Relaxed point defects in SrNb2O6 (P21/c)

Each is one defect in a periodic cell, named by the atoms that it adds and removes. Nearby atoms may have rearranged, and its site needn't be the most stable one. Unless it was free, the lattice is the bulk crystal's, which may come from another functional.

N in place of one O atom (NNb16O47Sr8, charge +3, atomic moments summing to 1.5 μB), loosely relaxed in r2SCAN:
72
Lattice="7.717 -5.6007 0.0029 7.717 5.6007 0.0029 -0.0649 0 11.0457" pbc="T T T"
O 7.482 -4.012 0.337
O 4.064 1.593 0.34
O 7.423 1.573 0.299
O 11.836 1.573 0.295
Sr 1.906 0.172 0.354
Sr 9.622 0.191 0.365
O 5.705 -1.883 1.416
O 5.857 3.727 1.411
Nb 3.826 -2.661 1.601
Nb 7.413 -2.554 1.601
Nb 11.872 -2.544 1.6
Nb 7.755 2.941 1.6
O 9.64 2.518 1.68
O 9.631 -3.464 2.331
O 3.383 -0.761 2.336
O 8.157 4.846 2.343
O 8.209 -0.874 2.374
O 11.041 -0.879 2.373
O 7.115 -3.59 3.181
O 4.439 2.02 3.179
O 7.259 1.997 3.169
O 12.006 1.986 3.171
N 9.642 -4.174 3.368
O 5.824 -0.357 3.819
O 13.412 -0.368 3.827
Nb 4.034 0.135 3.878
Nb 15.193 0.124 3.89
Nb 7.805 0.156 3.958
Nb 11.407 0.157 3.957
O 9.617 0.874 4.061
Sr 5.775 -2.613 5.203
O 3.537 -1.191 5.185
O 7.995 -1.242 5.243
O 11.255 -1.241 5.247
Sr 5.778 2.981 5.209
O 7.995 4.401 5.192
O 7.509 -4.369 5.697
O 4.011 1.239 5.698
O 7.429 1.218 5.759
O 11.809 1.23 5.76
Sr 9.628 2.636 5.938
Sr 9.627 -2.96 6.05
O 5.756 -0.736 6.913
O 13.491 -0.744 6.92
Nb 3.957 -0.169 7.089
Nb 11.693 -0.162 7.125
Nb 7.759 -0.128 7.144
O 9.62 0.246 7.147
Nb 7.766 5.46 7.104
O 1.903 0.241 7.154
O 3.417 -1.994 7.815
O 8.046 3.574 7.808
O 8.052 -2.013 7.857
O 11.126 -1.979 7.877
O 7.283 -4.812 8.708
O 4.204 0.823 8.699
O 7.265 0.77 8.742
O 11.946 0.81 8.725
O 5.722 -2.571 9.45
Nb 7.58 2.674 9.438
O 5.712 3.032 9.447
Nb 7.583 -2.937 9.462
Nb 3.633 2.631 9.484
Nb 11.346 2.639 9.452
O 9.565 -3.572 9.635
O 9.566 2.015 9.61
Sr 5.676 -0.153 10.57
Sr 13.452 -0.152 10.568
O 3.498 -1.561 10.772
O 7.924 -1.58 10.843
O 11.23 -1.559 10.841
O 7.935 4.028 10.775

N in place of one O atom (NNb16O47Sr8, atomic moments summing to 0.7 μB), loosely relaxed in r2SCAN:
72
Lattice="7.717 -5.6007 0.0029 7.717 5.6007 0.0029 -0.0649 0 11.0457" pbc="T T T"
O 7.449 -4.026 0.285
O 4.152 1.488 0.3
O 7.424 1.575 0.282
O 11.838 1.557 0.294
Sr 1.93 0.203 0.41
Sr 9.627 0.239 0.47
O 5.803 -1.987 1.422
O 5.778 3.643 1.381
Nb 11.737 -2.646 1.544
O 9.665 -3.004 1.612
Nb 4.013 -2.592 1.582
Nb 7.792 -2.631 1.595
O 9.636 2.593 1.637
Nb 7.778 2.972 1.591
O 3.417 -0.772 2.314
O 8.102 -0.737 2.313
O 8.092 4.868 2.303
O 11.137 -0.79 2.357
O 7.313 -3.536 3.203
O 4.258 2.013 3.223
O 11.972 2.035 3.199
O 7.273 2.069 3.197
Nb 7.609 -5.445 3.929
O 5.752 -0.232 3.88
O 13.467 -0.2 3.895
Nb 3.673 0.211 3.931
Nb 7.605 0.166 3.93
Nb 11.377 0.197 3.934
O 1.883 0.811 4.093
O 9.593 0.835 4.094
Sr 5.759 -2.608 5.087
Sr 5.747 3.007 5.103
O 3.56 -1.252 5.232
O 7.967 -1.233 5.231
O 11.273 -1.237 5.237
O 7.96 4.362 5.236
O 7.416 -4.366 5.809
O 4.105 1.222 5.811
O 7.402 1.234 5.805
O 11.811 1.238 5.825
Sr 9.616 -3.01 5.922
Sr 9.612 2.589 5.937
O 5.78 -0.854 6.93
O 13.494 -0.811 6.955
Nb 3.995 -0.241 7.079
Nb 7.76 -0.163 7.112
Nb 11.702 -0.212 7.101
Nb 7.77 5.443 7.116
O 1.911 0.206 7.157
O 9.617 0.209 7.169
O 3.383 -2.062 7.837
O 8.081 -2.064 7.831
O 11.132 -2.078 7.771
O 8.067 3.535 7.839
O 7.3 -4.853 8.739
O 4.255 0.687 8.722
O 7.243 0.751 8.716
O 11.943 0.76 8.732
Nb 7.582 -2.947 9.447
O 5.717 -2.598 9.406
Nb 3.679 2.545 9.383
O 5.697 3.044 9.424
Nb 7.584 2.637 9.451
Nb 11.348 2.583 9.463
O 9.593 -3.579 9.647
O 9.553 1.975 9.627
Sr 5.732 -0.224 10.62
Sr 13.468 -0.158 10.618
N 11.199 -1.593 10.746
O 7.928 4.04 10.749
O 3.52 -1.574 10.753
O 7.932 -1.555 10.756

N in place of one O atom (NNb16O47Sr8, charge +2, atomic moments summing to 0.7 μB), loosely relaxed in r2SCAN:
72
Lattice="7.717 -5.6007 0.0029 7.717 5.6007 0.0029 -0.0649 0 11.0457" pbc="T T T"
O 7.502 -4.027 0.338
O 4.058 1.581 0.335
O 7.425 1.571 0.289
O 11.843 1.561 0.284
Sr 1.917 0.164 0.382
Sr 9.624 0.205 0.372
O 5.751 -1.941 1.426
O 5.83 3.68 1.409
Nb 3.863 -2.658 1.589
Nb 7.499 -2.594 1.628
Nb 11.821 -2.568 1.614
O 9.65 2.537 1.646
Nb 7.758 2.951 1.594
O 3.417 -0.783 2.305
O 8.13 4.832 2.316
O 9.608 -3.528 2.398
O 11.046 -0.856 2.355
O 8.2 -0.847 2.36
O 7.108 -3.544 3.217
O 7.292 2.037 3.186
O 11.979 2.013 3.188
O 4.424 2.069 3.203
N 1.914 1.237 3.416
O 13.444 -0.264 3.829
O 5.784 -0.231 3.812
Nb 7.575 -5.429 3.888
Nb 3.887 0.193 3.871
Nb 7.737 0.16 3.941
Nb 11.42 0.167 3.944
O 9.612 0.837 4.072
Sr 5.744 -2.589 5.162
O 3.503 -1.165 5.183
O 7.957 -1.235 5.238
O 11.279 -1.24 5.242
Sr 5.794 3.009 5.158
O 8.027 4.426 5.195
O 7.486 -4.348 5.742
O 4.02 1.264 5.737
O 7.432 1.234 5.776
O 11.803 1.239 5.778
Sr 9.624 2.621 5.927
Sr 9.619 -2.953 5.999
O 13.496 -0.762 6.919
O 5.751 -0.747 6.907
Nb 3.96 -0.154 7.09
Nb 11.701 -0.176 7.111
Nb 7.755 -0.133 7.133
O 9.618 0.227 7.145
Nb 7.767 5.472 7.109
O 1.905 0.252 7.167
O 3.419 -2 7.81
O 8.049 3.569 7.81
O 8.058 -2.024 7.854
O 11.117 -1.994 7.87
O 7.275 -4.824 8.722
O 4.22 0.808 8.714
O 7.26 0.761 8.738
O 11.952 0.799 8.718
O 5.733 -2.574 9.45
Nb 11.354 2.629 9.439
Nb 7.575 2.667 9.433
O 5.708 3.036 9.438
Nb 7.595 -2.94 9.463
Nb 3.63 2.623 9.481
O 9.568 -3.601 9.628
O 9.571 2.014 9.602
Sr 5.691 -0.175 10.603
Sr 13.45 -0.169 10.589
O 3.518 -1.566 10.758
O 7.955 -1.59 10.833
O 11.207 -1.567 10.823
O 7.93 4.031 10.76

N in place of one O atom (NNb32O95Sr16, charge -1), loosely relaxed in r2SCAN:
144
Lattice="-7.6521 0 -11.0486 7.7819 0 -11.0428 7.717 -11.2014 0.0029" pbc="T T T"
O 5.913 -7.552 -20.683
O 2.052 -3.035 -20.453
O 3.54 -6.355 -19.77
O 0.473 -0.763 -19.793
O 4.365 -9.14 -18.893
O 7.368 -9.122 -18.908
O 4.384 -3.562 -18.885
Nb 7.829 -11.017 -18.154
O 5.868 -5.816 -18.204
O -1.864 -0.169 -18.181
Nb 3.788 -5.386 -18.15
N 9.697 -10.351 -18.026
O 2.005 -4.768 -17.985
Sr 5.878 -8.206 -16.999
O 3.675 -6.835 -16.859
O 8.083 -6.834 -16.853
O 0.348 -1.239 -16.836
O 3.678 -1.233 -16.824
O 4.221 -9.953 -16.261
O -0.192 -4.364 -16.281
O 4.224 -4.357 -16.28
O 7.512 -9.954 -16.25
Sr 2.022 -8.618 -16.163
Sr 9.731 -8.601 -16.115
Sr 2.018 -2.997 -16.141
O 5.89 -6.428 -15.15
O -1.833 -0.831 -15.125
Nb 0.17 -5.764 -14.977
Nb 4.108 -5.807 -14.992
Nb 7.883 -5.763 -14.975
Nb -3.613 -0.202 -14.987
Nb 0.159 -0.158 -14.978
Nb 4.105 -0.21 -15.012
O 9.737 -10.98 -14.921
O 2.027 -5.378 -14.934
O 0.484 -7.661 -14.256
O 8.193 -7.656 -14.243
O 3.51 -7.632 -14.249
O 0.484 -2.063 -14.244
O 3.509 -2.035 -14.236
O 4.351 -10.431 -13.359
O 12.062 -10.433 -13.369
O -0.335 -4.861 -13.368
O 7.38 -4.861 -13.367
O 4.353 -4.833 -13.374
O 7.379 -10.463 -13.348
O 5.835 -8.181 -12.683
O -1.88 -2.584 -12.677
O 5.836 -2.584 -12.679
Nb -0.021 -8.56 -12.64
Nb 3.753 -8.605 -12.626
Nb 7.693 -8.568 -12.636
Nb 11.476 -8.616 -12.626
Nb -3.963 -3.004 -12.617
Nb -0.02 -2.963 -12.639
Nb 3.754 -3.008 -12.623
Nb 7.696 -2.964 -12.636
O 1.971 -9.224 -12.463
O 9.688 -9.225 -12.465
O 1.973 -3.634 -12.466
Sr -1.876 -5.797 -11.477
Sr 5.846 -5.805 -11.477
Sr -1.872 -0.205 -11.464
Sr 5.846 -0.206 -11.467
O 0.328 -7.154 -11.345
O 3.643 -7.152 -11.343
O 8.049 -7.163 -11.335
O 11.358 -7.159 -11.337
O -4.08 -1.551 -11.336
O 0.34 -1.564 -11.334
O 3.638 -1.561 -11.332
O 8.056 -1.567 -11.333
O -0.224 -9.628 -10.761
O 4.184 -9.634 -10.758
O 7.49 -9.633 -10.752
O 11.906 -9.64 -10.753
O -3.537 -4.031 -10.763
O -0.219 -4.036 -10.76
O 4.183 -4.046 -10.761
O 7.493 -4.04 -10.766
Sr 1.98 -10.987 -10.592
Sr 9.701 -10.99 -10.608
Sr 1.98 -5.398 -10.622
Sr 9.701 -5.395 -10.625
O 5.857 -7.558 -9.633
O -1.854 -1.988 -9.633
O 5.85 -1.993 -9.635
Nb 4.074 -8.19 -9.464
Nb 11.786 -8.185 -9.467
Nb -3.647 -2.575 -9.454
Nb 0.135 -2.634 -9.45
Nb 4.068 -2.597 -9.463
O 1.989 -8.589 -9.416
O 9.706 -8.602 -9.422
Nb 0.118 -8.228 -9.449
Nb 7.844 -8.229 -9.449
O 1.993 -3.034 -9.41
Nb 7.848 -2.643 -9.449
O 3.482 -6.358 -8.722
O 0.443 -6.328 -8.729
O 8.166 -6.331 -8.725
O -4.227 -0.78 -8.743
O 3.484 -0.776 -8.727
O 0.467 -0.749 -8.738
O 4.355 -9.153 -7.861
O 7.369 -9.13 -7.836
O 4.319 -3.569 -7.841
O -0.365 -3.537 -7.837
O 7.344 -3.542 -7.835
O 5.805 -5.823 -7.156
O -1.858 -0.229 -7.16
Nb 3.661 -10.952 -7.096
Nb 7.686 -11.041 -7.113
Nb 11.499 -11.007 -7.1
Nb -0.056 -5.433 -7.115
Nb 3.724 -5.393 -7.1
Nb 7.663 -5.433 -7.113
O 9.692 -10.379 -6.943
O 1.942 -4.775 -6.938
Sr -1.9 -2.568 -5.954
Sr 5.817 -2.564 -5.954
Sr 5.825 -8.201 -5.948
O 3.614 -6.84 -5.808
O 8.024 -6.833 -5.809
O 0.32 -1.237 -5.793
O 3.612 -1.242 -5.794
O 7.475 -9.962 -5.227
O 4.168 -9.946 -5.226
O -0.257 -4.362 -5.236
O 4.161 -4.357 -5.233
Sr 1.954 -3.003 -5.092
O 5.827 -6.428 -4.101
O -1.887 -0.824 -4.086
O 9.679 -10.98 -3.866
Nb 4.046 -5.804 -3.943
O 1.962 -5.384 -3.889
Nb 0.103 -0.161 -3.928
O 3.452 -7.628 -3.195
O 0.42 -2.061 -3.201
O 3.443 -2.032 -3.189
O 7.316 -10.458 -2.312
O 4.287 -4.831 -2.325
O 5.772 -8.182 -1.639
O 1.906 -3.632 -1.423

N in place of one O atom (NNb32O95Sr16, charge +1), loosely relaxed in r2SCAN:
144
Lattice="-7.6521 0 -11.0486 7.7819 0 -11.0428 7.717 -11.2014 0.0029" pbc="T T T"
O 5.939 -7.595 -20.643
O 2.063 -3.04 -20.457
O 3.556 -6.392 -19.762
O 0.482 -0.783 -19.785
O 4.384 -9.176 -18.881
O 4.394 -3.594 -18.881
O 7.244 -9.141 -18.843
Nb 7.708 -11.035 -18.191
O 5.886 -5.852 -18.218
O -1.849 -0.24 -18.222
Nb 3.796 -5.411 -18.14
O 2.015 -4.802 -17.987
Sr 5.873 -8.205 -16.925
O 0.45 -1.185 -16.894
O 3.56 -1.145 -16.893
O 3.685 -6.849 -16.835
O 8.08 -6.843 -16.832
O 4.212 -9.972 -16.275
O 7.594 -9.962 -16.312
O -0.181 -4.373 -16.278
O 4.229 -4.365 -16.281
Sr 2.022 -3.008 -16.161
Sr 2.021 -8.614 -16.128
Sr 9.738 -8.567 -16.126
O -1.809 -0.798 -15.178
O 5.891 -6.423 -15.119
Nb 0.175 -5.764 -14.964
Nb 4.106 -5.803 -14.979
Nb 7.887 -5.761 -14.968
Nb -3.603 -0.21 -14.978
Nb 4.094 -0.177 -15.002
Nb 0.179 -0.147 -14.97
O 9.746 -10.943 -14.903
O 2.034 -5.385 -14.927
O 0.485 -2.045 -14.272
O 3.524 -2.016 -14.271
O 0.496 -7.659 -14.207
O 8.191 -7.659 -14.232
O 3.518 -7.634 -14.203
O 7.384 -10.454 -13.359
O 12.087 -10.422 -13.371
O -0.319 -4.86 -13.353
O 7.387 -4.858 -13.363
O 4.35 -4.821 -13.367
O 4.36 -10.441 -13.349
Nb -0.012 -2.952 -12.65
O -1.866 -2.574 -12.695
O 5.845 -2.574 -12.69
Nb 0.017 -8.585 -12.61
Nb 3.759 -8.622 -12.599
Nb 7.704 -8.564 -12.623
Nb 11.488 -8.61 -12.615
O 5.835 -8.194 -12.631
Nb -3.95 -3.01 -12.628
Nb 3.766 -2.984 -12.642
Nb 7.704 -2.961 -12.643
O 1.984 -3.603 -12.488
O 1.989 -9.268 -12.435
O 9.705 -9.218 -12.443
Sr -1.848 -5.808 -11.469
Sr 5.849 -5.791 -11.501
Sr 5.87 -0.212 -11.45
Sr -1.871 -0.207 -11.435
O 3.604 -7.194 -11.271
O 8.07 -7.171 -11.317
O 11.387 -7.173 -11.309
O -4.056 -1.574 -11.338
O 0.338 -1.567 -11.333
O 3.659 -1.557 -11.334
O 8.057 -1.583 -11.328
O 0.422 -7.231 -11.245
O -3.52 -4.053 -10.776
O 7.5 -4.053 -10.769
O -0.203 -4.043 -10.769
O 4.186 -4.045 -10.772
O -0.151 -9.657 -10.696
O 11.92 -9.653 -10.738
O 4.139 -9.64 -10.69
O 7.507 -9.636 -10.737
Sr 1.996 -11.066 -10.577
Sr 9.707 -11.023 -10.625
Sr 1.989 -5.374 -10.632
Sr 9.718 -5.392 -10.633
O 5.904 -7.537 -9.634
O -1.84 -2.012 -9.629
O 5.859 -2.002 -9.625
Nb 0.137 -2.651 -9.452
Nb -3.63 -2.614 -9.458
Nb 4.078 -2.612 -9.468
O 9.74 -8.654 -9.397
Nb -0.01 -8.24 -9.379
Nb 4.182 -8.165 -9.429
Nb 7.887 -8.243 -9.439
Nb 11.747 -8.228 -9.443
O 2 -3.023 -9.412
Nb 7.853 -2.671 -9.446
O -4.174 -0.812 -8.758
O 1.902 -9.098 -8.683
O 0.521 -6.416 -8.693
O 3.419 -6.443 -8.698
O 8.198 -6.36 -8.712
O 3.482 -0.781 -8.718
O 0.446 -0.748 -8.726
O 4.326 -3.599 -7.853
O 4.464 -9.124 -7.83
O 7.369 -9.129 -7.837
O -0.357 -3.569 -7.845
O 7.354 -3.569 -7.829
N 1.99 -9.988 -7.577
Nb 3.735 -10.933 -7.155
O 5.809 -5.85 -7.171
O -1.929 -0.192 -7.201
Nb 7.659 -11.039 -7.121
Nb 11.429 -11.014 -7.094
Nb -0.047 -5.454 -7.106
Nb 7.668 -5.458 -7.105
Nb 3.729 -5.412 -7.095
O 9.655 -10.38 -6.946
O 1.951 -4.794 -6.942
Sr -1.92 -2.583 -5.962
Sr 5.833 -8.198 -5.892
Sr 5.833 -2.598 -5.948
O 3.627 -6.844 -5.792
O 8.024 -6.845 -5.786
O 0.284 -1.235 -5.821
O 3.62 -1.25 -5.807
O 4.107 -9.931 -5.256
O -0.256 -4.374 -5.25
O 7.474 -9.969 -5.235
O 4.165 -4.366 -5.245
Sr 1.952 -3.007 -5.107
O 5.835 -6.424 -4.076
O -1.908 -0.794 -4.146
O 9.679 -10.992 -3.886
Nb 4.053 -5.799 -3.936
O 1.966 -5.392 -3.888
Nb 0.103 -0.164 -3.928
O 3.471 -7.629 -3.18
O 0.407 -2.06 -3.221
O 3.464 -2.035 -3.207
O 7.33 -10.464 -2.303
O 4.303 -4.834 -2.319
O 5.811 -8.197 -1.568
O 1.916 -3.622 -1.438

One interstitial H atom (HNb16O48Sr8, charge -1), loosely relaxed in r2SCAN:
73
Lattice="7.717 -5.6007 0.0029 7.717 5.6007 0.0029 -0.0649 0 11.0457" pbc="T T T"
O 7.398 -4.072 0.228
O 7.348 1.513 0.195
O 4.107 1.537 0.26
O 11.812 1.549 0.281
Sr 1.855 0.144 0.414
Sr 9.6 0.192 0.444
O 5.778 -1.985 1.412
O 5.771 3.539 1.405
O 9.635 -3.139 1.598
Nb 7.797 -2.655 1.624
Nb 3.999 -2.597 1.566
Nb 11.696 -2.63 1.564
O 9.642 2.629 1.607
Nb 7.744 2.784 1.651
H 8.025 1.014 2.175
O 3.412 -0.762 2.31
O 11.101 -0.785 2.318
O 8.065 4.793 2.325
O 8.158 -1.021 2.531
O 7.22 -3.659 3.163
O 11.972 2.02 3.182
O 4.186 2.068 3.226
O 7.177 2.38 3.476
O 5.745 -0.097 3.797
O 13.404 -0.27 3.904
Nb 15.282 0.093 3.896
Nb 3.635 0.224 3.923
Nb 11.373 0.196 3.931
Nb 7.584 0.389 3.87
O 1.839 0.793 4.087
O 9.601 0.884 4.093
Sr 5.783 -2.546 5.013
O 3.554 -1.24 5.205
O 7.921 -1.152 5.227
Sr 5.67 3.026 5.244
O 11.204 -1.215 5.251
O 7.925 4.381 5.288
O 7.365 -4.346 5.804
O 4.034 1.239 5.803
O 7.385 1.268 5.803
O 11.803 1.262 5.806
Sr 9.543 -2.989 5.905
Sr 9.573 2.616 5.949
O 5.725 -0.824 6.924
O 13.435 -0.785 6.97
Nb 3.947 -0.215 7.088
Nb 7.747 -0.202 7.064
Nb 11.65 -0.164 7.104
Nb 7.727 5.462 7.101
O 1.872 0.234 7.154
O 9.599 0.255 7.168
O 3.342 -2.033 7.839
O 11.067 -2.025 7.832
O 8.04 3.561 7.845
O 8.048 -2.06 7.85
O 7.213 -4.864 8.731
O 7.214 0.747 8.673
O 4.199 0.771 8.697
O 11.922 0.769 8.745
O 5.681 -2.57 9.39
Nb 3.591 2.593 9.445
Nb 7.514 2.625 9.437
O 5.66 3.04 9.371
Nb 7.526 -2.995 9.485
Nb 11.306 2.583 9.463
O 9.539 -3.642 9.606
O 9.535 1.962 9.624
Sr 5.687 -0.235 10.562
Sr 13.423 -0.242 10.647
O 3.498 -1.565 10.744
O 7.906 -1.583 10.793
O 11.187 -1.573 10.764
O 7.879 3.963 10.788

One interstitial H atom (HNb32O96Sr16, charge +1), relaxed in r2SCAN:
145
Lattice="-7.6521 0 -11.0486 7.7819 0 -11.0428 7.717 -11.2014 0.0029" pbc="T T T"
O 5.931 -7.584 -20.669
O 2.071 -3.011 -20.461
O 3.558 -6.379 -19.768
O 0.523 -0.734 -19.777
O 4.409 -9.184 -18.89
O 7.392 -9.164 -18.903
O 4.396 -3.573 -18.893
Nb 7.703 -11.051 -18.168
O 5.888 -5.823 -18.203
O -1.849 -0.266 -18.221
O 9.764 -10.202 -18.13
Nb 3.808 -5.4 -18.149
O 2.023 -4.786 -17.999
Sr 5.896 -8.185 -16.976
O 3.695 -6.842 -16.851
O 8.1 -6.842 -16.851
O 0.418 -1.22 -16.883
O 3.652 -1.227 -16.881
O 4.233 -9.968 -16.293
O 7.556 -9.974 -16.31
O -0.17 -4.367 -16.287
O 4.233 -4.362 -16.283
Sr 2.03 -3.016 -16.154
Sr 2.036 -8.595 -16.125
Sr 9.759 -8.595 -16.097
O -1.812 -0.817 -15.178
O 5.904 -6.419 -15.139
Nb 0.179 -5.762 -14.977
Nb 4.118 -5.803 -14.986
Nb 7.896 -5.764 -14.971
Nb -3.597 -0.206 -14.991
Nb 0.18 -0.162 -14.976
Nb 4.113 -0.198 -14.976
O 9.756 -10.973 -14.937
O 2.041 -5.39 -14.933
O 0.493 -7.659 -14.25
O 0.487 -2.052 -14.268
O 3.529 -2.028 -14.257
O 8.203 -7.658 -14.243
O 3.531 -7.63 -14.237
O 7.394 -10.456 -13.376
O 4.366 -10.432 -13.376
O 12.086 -10.43 -13.367
O -0.318 -4.858 -13.365
O 7.398 -4.861 -13.359
O 4.363 -4.832 -13.365
O 5.847 -8.18 -12.671
Nb -0.007 -2.96 -12.651
O -1.865 -2.58 -12.696
O 5.85 -2.584 -12.687
Nb -0.004 -8.571 -12.648
Nb 3.77 -8.611 -12.623
Nb 7.707 -8.562 -12.634
Nb 11.49 -8.599 -12.614
Nb -3.946 -3.005 -12.637
Nb 3.771 -3.003 -12.633
Nb 7.708 -2.966 -12.641
O 1.986 -9.23 -12.48
O 9.706 -9.218 -12.474
O 1.986 -3.615 -12.48
Sr -1.855 -5.809 -11.475
Sr 5.858 -5.805 -11.468
Sr -1.859 -0.209 -11.468
Sr 5.86 -0.212 -11.464
O 0.367 -7.182 -11.319
O 3.636 -7.17 -11.316
O 8.063 -7.167 -11.323
O 11.372 -7.159 -11.321
O -4.053 -1.567 -11.338
O 0.34 -1.569 -11.338
O 3.661 -1.563 -11.335
O 8.056 -1.57 -11.332
O -0.203 -9.641 -10.77
O 4.188 -9.64 -10.762
O 7.515 -9.638 -10.765
O 11.914 -9.64 -10.756
O -3.514 -4.048 -10.763
O -0.21 -4.042 -10.767
O 4.197 -4.044 -10.762
O 7.508 -4.037 -10.758
Sr 1.995 -11.013 -10.643
Sr 9.714 -11.004 -10.646
Sr 1.994 -5.386 -10.632
Sr 9.711 -5.392 -10.624
O 5.869 -7.582 -9.625
O -1.848 -1.974 -9.617
O 5.863 -1.977 -9.615
Nb 0.106 -8.234 -9.467
Nb 4.089 -8.19 -9.47
Nb 7.862 -8.241 -9.453
Nb 11.785 -8.204 -9.455
Nb 0.133 -2.651 -9.461
Nb -3.636 -2.609 -9.476
Nb 4.081 -2.605 -9.47
Nb 7.858 -2.638 -9.453
O 9.724 -8.634 -9.394
O 2 -3.01 -9.416
O 1.988 -8.699 -9.29
O 0.465 -6.354 -8.733
O 3.484 -6.378 -8.724
O 8.18 -6.353 -8.727
O -4.221 -0.761 -8.729
O 3.482 -0.765 -8.719
O 0.469 -0.739 -8.727
H 1.984 -9.556 -7.85
O 4.348 -9.173 -7.851
O 7.343 -9.163 -7.851
O -0.352 -3.551 -7.847
O 4.327 -3.573 -7.85
O 7.368 -3.545 -7.841
O 5.82 -5.816 -7.161
O -1.882 -0.248 -7.173
Nb 3.957 -11.057 -7.122
Nb 7.804 -11.018 -7.116
Nb 11.486 -11.011 -7.106
Nb -0.03 -5.448 -7.12
Nb 3.739 -5.403 -7.104
Nb 7.683 -5.442 -7.117
O 9.675 -10.352 -6.947
O 1.956 -4.782 -6.949
Sr 5.836 -8.188 -5.934
Sr -1.875 -2.624 -5.937
Sr 5.83 -2.62 -5.939
O 3.629 -6.841 -5.805
O 8.034 -6.837 -5.807
O 0.326 -1.239 -5.829
O 3.614 -1.241 -5.822
O 4.165 -9.974 -5.252
O 7.48 -9.974 -5.246
O -0.233 -4.371 -5.24
O 4.166 -4.36 -5.238
Sr 1.966 -3.019 -5.1
O 5.841 -6.418 -4.095
O -1.887 -0.822 -4.132
O 9.686 -10.988 -3.897
Nb 4.056 -5.801 -3.942
O 1.976 -5.391 -3.884
Nb 0.108 -0.168 -3.928
O 3.474 -7.626 -3.19
O 0.418 -2.06 -3.216
O 3.465 -2.031 -3.21
O 7.324 -10.46 -2.324
O 4.301 -4.829 -2.321
O 5.791 -8.178 -1.623
O 1.923 -3.619 -1.429

One interstitial H atom (HNb16O48Sr8, charge +1), loosely relaxed in HSE06:
73
Lattice="7.717 -5.6007 0.0029 7.717 5.6007 0.0029 -0.0649 0 11.0457" pbc="T T T"
O 7.441 -4.051 0.278
O 4.1 1.56 0.285
O 7.447 1.563 0.281
O 11.825 1.554 0.283
Sr 1.918 0.175 0.406
Sr 9.63 0.198 0.401
O 5.788 -2.019 1.435
O 5.783 3.584 1.431
Nb 7.738 -2.675 1.581
Nb 3.994 -2.634 1.579
Nb 11.732 -2.614 1.582
O 9.643 2.595 1.633
Nb 7.787 2.939 1.592
O 9.616 -3.105 1.769
O 3.449 -0.793 2.343
O 8.091 -0.782 2.342
O 8.073 4.832 2.336
O 11.13 -0.804 2.354
H 9.625 -3.973 3.177
O 7.257 -3.591 3.178
O 4.262 2.005 3.186
O 7.3 2.008 3.181
O 11.955 1.99 3.185
Nb 7.568 -5.471 3.928
O 5.757 -0.227 3.892
O 13.448 -0.242 3.896
Nb 3.885 0.131 3.929
Nb 7.733 0.154 3.935
Nb 11.41 0.163 3.95
O 1.902 0.978 3.931
O 9.601 0.798 4.098
Sr 5.767 -2.625 5.132
Sr 5.768 2.977 5.127
O 3.528 -1.223 5.219
O 7.956 -1.24 5.232
O 11.275 -1.244 5.243
O 7.986 4.377 5.218
O 7.436 -4.388 5.781
O 4.076 1.218 5.792
O 7.424 1.216 5.8
O 11.796 1.22 5.801
Sr 9.622 -3.003 6.001
Sr 9.616 2.596 5.963
O 5.753 -0.792 6.929
O 13.481 -0.791 6.934
Nb 3.982 -0.193 7.114
Nb 7.759 -0.151 7.127
Nb 11.708 -0.198 7.114
O 1.897 0.196 7.145
O 9.609 0.183 7.148
Nb 7.768 5.443 7.119
O 8.036 3.559 7.849
O 3.416 -2.015 7.855
O 8.035 -2.042 7.855
O 11.134 -2.011 7.879
O 7.28 -4.841 8.707
O 4.206 0.784 8.711
O 7.277 0.754 8.722
O 11.927 0.786 8.71
Nb 7.558 -2.958 9.449
O 5.719 -2.6 9.429
O 5.71 2.999 9.43
Nb 3.616 2.599 9.479
Nb 7.553 2.648 9.455
Nb 11.337 2.604 9.468
O 9.565 -3.6 9.621
O 9.567 2.012 9.614
Sr 5.717 -0.207 10.638
Sr 13.43 -0.213 10.626
O 3.533 -1.579 10.77
O 7.922 -1.598 10.789
O 11.223 -1.581 10.792
O 7.902 4.019 10.771

One interstitial H atom (HNb16O48Sr8, charge -1), loosely relaxed in HSE06:
73
Lattice="7.717 -5.6007 0.0029 7.717 5.6007 0.0029 -0.0649 0 11.0457" pbc="T T T"
O 7.41 -4.062 0.224
O 7.365 1.516 0.192
O 4.094 1.544 0.255
O 11.8 1.557 0.273
Sr 1.853 0.136 0.421
Sr 9.603 0.183 0.436
O 5.768 -2.017 1.412
O 5.766 3.504 1.411
O 9.628 -3.125 1.588
Nb 7.8 -2.66 1.622
Nb 3.996 -2.607 1.564
Nb 11.698 -2.639 1.562
O 9.632 2.634 1.603
Nb 7.748 2.77 1.655
H 8.051 0.982 2.154
O 3.43 -0.783 2.332
O 11.117 -0.805 2.335
O 8.043 4.77 2.349
O 8.126 -1.033 2.536
O 7.24 -3.679 3.144
O 4.164 2.045 3.206
O 11.951 1.999 3.163
O 7.184 2.36 3.474
O 5.751 -0.082 3.809
O 13.407 -0.255 3.914
Nb 15.274 0.087 3.899
Nb 3.628 0.215 3.927
Nb 11.365 0.187 3.932
Nb 7.58 0.379 3.865
O 1.843 0.762 4.086
O 9.602 0.854 4.091
Sr 5.788 -2.553 5.011
O 3.569 -1.232 5.214
O 7.907 -1.14 5.236
Sr 5.674 3.026 5.239
O 11.216 -1.21 5.255
O 7.914 4.39 5.294
O 7.378 -4.352 5.8
O 4.027 1.234 5.795
O 7.399 1.264 5.791
O 11.792 1.252 5.798
Sr 9.541 -2.983 5.906
Sr 9.575 2.623 5.951
O 5.722 -0.789 6.926
O 13.434 -0.76 6.969
Nb 3.952 -0.204 7.087
Nb 7.755 -0.187 7.061
Nb 11.657 -0.16 7.1
O 1.868 0.22 7.142
Nb 7.734 5.472 7.101
O 9.598 0.241 7.153
O 3.363 -2.012 7.857
O 8.03 -2.034 7.867
O 11.088 -2.006 7.852
O 8.021 3.584 7.866
O 7.235 -4.839 8.714
O 4.181 0.792 8.679
O 7.232 0.774 8.652
O 11.902 0.79 8.724
O 5.686 -2.581 9.403
Nb 3.588 2.602 9.448
Nb 7.508 2.634 9.445
O 5.664 3.027 9.388
Nb 7.522 -2.982 9.484
Nb 11.302 2.592 9.464
O 9.544 -3.609 9.605
O 9.54 1.995 9.62
Sr 5.688 -0.227 10.559
Sr 13.426 -0.237 10.645
O 3.51 -1.573 10.752
O 7.893 -1.59 10.798
O 11.201 -1.582 10.771
O 7.864 3.954 10.802
